Relaxed crystal structures

V2O3(SeO4)2 (C2/c), relaxed in r2SCAN+rVV10:
{"group": "C2/c", "cell": {"a": 15.332, "b": 5.532, "c": 9.617, "beta": 112.46}, "sites": [["V", "8f", 0.1218, 0.0822, 0.2905], ["Se", "8f", 0.1457, 0.3751, 0.5966], ["O", "4e", 0, 0.1057, 0.25], ["O", "8f", 0.089, 0.3916, 0.1181], ["O", "8f", 0.0922, 0.1217, 0.6138], ["O", "8f", 0.1483, 0.3699, 0.4255], ["O", "8f", 0.1559, 0.1136, 0.9165], ["O", "8f", 0.2451, 0.1428, 0.2753]]}

V2O3(SO4)2 (C2/c), relaxed in r2SCAN+rVV10:
{"group": "C2/c", "cell": {"a": 15.072, "b": 5.348, "c": 9.545, "beta": 111.2}, "sites": [["V", "8f", 0.1237, 0.0864, 0.2974], ["S", "8f", 0.1481, 0.3604, 0.6016], ["O", "4e", 0, 0.112, 0.25], ["O", "8f", 0.0994, 0.4254, 0.1309], ["O", "8f", 0.1016, 0.1216, 0.62], ["O", "8f", 0.1461, 0.3636, 0.4443], ["O", "8f", 0.1525, 0.1256, 0.9166], ["O", "8f", 0.2512, 0.1527, 0.2929]]}

CuVO3 (C2/c), relaxed in r2SCAN+rVV10:
{"group": "C2/c", "cell": {"a": 10.208, "b": 8.175, "c": 5.953, "beta": 109.38}, "sites": [["Cu", "4e", 0, 0.9227, 0.25], ["Cu", "4e", 0, 0.2968, 0.25], ["V", "8f", 0.287, 0.0957, 0.2647], ["O", "8f", 0.1118, 0.1134, 0.1778], ["O", "8f", 0.3484, 0.2816, 0.257], ["O", "8f", 0.3527, 0.9643, 0.0774]]}
